Relaxed structures: Fm-3m Cu(110) on Pnma GaO2H(100)

3 cells of Cu(110) on 2 of GaO2H(100), with [1-1-2] along [001]; the film is strained by +2.5% and −4.0% in the plane and +0.9% along its normal. The learned potential PET-MAD placed the film on the substrate, for up to three pairs of terminations. DFT then relaxed up to 6 Å on each side of the interface, with the rest of the substrate held and the rest of the film rigid, and the same atoms of each slab alone.

The interface (Cu30Ga16H16O32), relaxed in r2SCAN+rVV10:
94
Lattice="0 4.4792 0 -5.936 0 0 0 0 44.8" pbc="T T F"
O -5.193 0.598 6.533
O -2.225 0.598 6.533
H -5.193 1.562 6.7
H -2.225 1.562 6.7
Ga -3.711 4.251 7.527
Ga -0.743 4.251 7.527
O -5.195 3.043 7.907
O -2.227 3.043 7.907
O -3.712 0.855 9.083
O -0.744 0.855 9.083
Ga -5.196 1.997 9.527
Ga -2.228 1.997 9.527
H -3.711 4.064 10.059
H -0.743 4.064 10.059
O -3.709 3.116 10.385
O -0.742 3.116 10.385
O -5.194 1.352 11.488
O -2.226 1.352 11.488
H -5.194 0.406 11.835
H -2.226 0.406 11.835
Ga -3.71 2.479 12.337
Ga -0.742 2.479 12.337
O -5.194 3.614 12.829
O -2.226 3.614 12.829
O -3.71 1.375 13.932
O -0.742 1.375 13.932
Ga -5.194 0.24 14.423
Ga -2.226 0.24 14.423
H -3.71 2.646 14.925
H -0.742 2.646 14.925
O -3.71 3.592 15.272
O -0.742 3.592 15.272
O -5.194 0.887 16.369
O -2.226 0.887 16.369
H -5.194 1.833 16.716
H -2.226 1.833 16.716
Ga -3.71 4.239 17.219
Ga -0.742 4.239 17.219
O -5.194 3.105 17.71
O -2.226 3.105 17.71
O -3.71 0.865 18.813
O -0.742 0.865 18.813
Ga -5.194 2 19.304
Ga -2.226 2 19.304
H -3.71 4.073 19.807
H -0.742 4.073 19.807
O -3.71 3.127 20.154
O -0.742 3.127 20.154
O -5.193 1.359 21.245
O -2.231 1.359 21.256
H -5.196 0.409 21.552
H -2.228 0.416 21.593
Ga -3.708 2.477 22.094
Ga -0.751 2.478 22.125
O -5.194 3.604 22.558
O -2.233 3.613 22.6
O -3.715 1.403 23.721
O -0.743 1.384 23.697
Ga -5.197 0.227 24.096
Ga -2.232 0.235 24.173
H -3.728 2.778 24.674
O -3.751 3.708 25.042
O -0.723 3.868 25.136
H -0.728 2.89 25.208
Cu -0.302 0.241 27.078
Cu -4.194 3.225 27.07
Cu -2.261 1.694 27.155
Cu -4.25 0.978 28.263
Cu -0.265 2.461 28.262
Cu -2.253 3.954 28.322
Cu -0.275 0.221 29.562
Cu -2.259 1.721 29.598
Cu -4.241 3.216 29.552
Cu -4.24 0.976 30.824
Cu -0.278 2.465 30.825
Cu -2.26 3.961 30.833
Cu -0.279 0.228 32.082
Cu -2.259 1.722 32.093
Cu -4.24 3.215 32.079
Cu -4.238 0.975 33.354
Cu -0.281 2.468 33.354
Cu -2.26 3.961 33.354
Cu -0.28 0.228 34.603
Cu -2.259 1.721 34.603
Cu -4.237 3.214 34.603
Cu -4.237 0.974 35.85
Cu -0.28 2.467 35.85
Cu -2.259 3.96 35.85
Cu -0.28 0.223 37.146
Cu -2.258 1.716 37.146
Cu -4.237 3.209 37.146
Cu -4.238 0.969 38.3
Cu -0.28 2.462 38.3
Cu -2.259 3.955 38.3

The strained slab of Fm-3m Cu(110) alone (Cu30), relaxed in r2SCAN+rVV10:
30
Lattice="0 4.4792 0 -5.936 0 0 0 0 25.6" pbc="T T F"
Cu -0.289 0.226 7.191
Cu -2.268 1.72 7.191
Cu -4.246 3.214 7.191
Cu -4.247 0.975 8.342
Cu -0.289 2.467 8.341
Cu -2.268 3.96 8.343
Cu -0.29 0.23 9.657
Cu -2.269 1.723 9.657
Cu -4.248 3.216 9.657
Cu -4.249 0.978 10.9
Cu -0.292 2.471 10.9
Cu -2.27 3.964 10.9
Cu -0.292 0.232 12.166
Cu -2.271 1.725 12.166
Cu -4.25 3.218 12.166
Cu -4.25 0.98 13.43
Cu -0.293 2.473 13.43
Cu -2.271 3.966 13.43
Cu -0.292 0.232 14.678
Cu -2.271 1.725 14.678
Cu -4.249 3.218 14.678
Cu -4.249 0.978 15.925
Cu -0.292 2.471 15.925
Cu -2.271 3.964 15.925
Cu -0.291 0.227 17.221
Cu -2.27 1.72 17.221
Cu -4.249 3.213 17.221
Cu -4.25 0.973 18.375
Cu -0.292 2.466 18.375
Cu -2.271 3.959 18.375
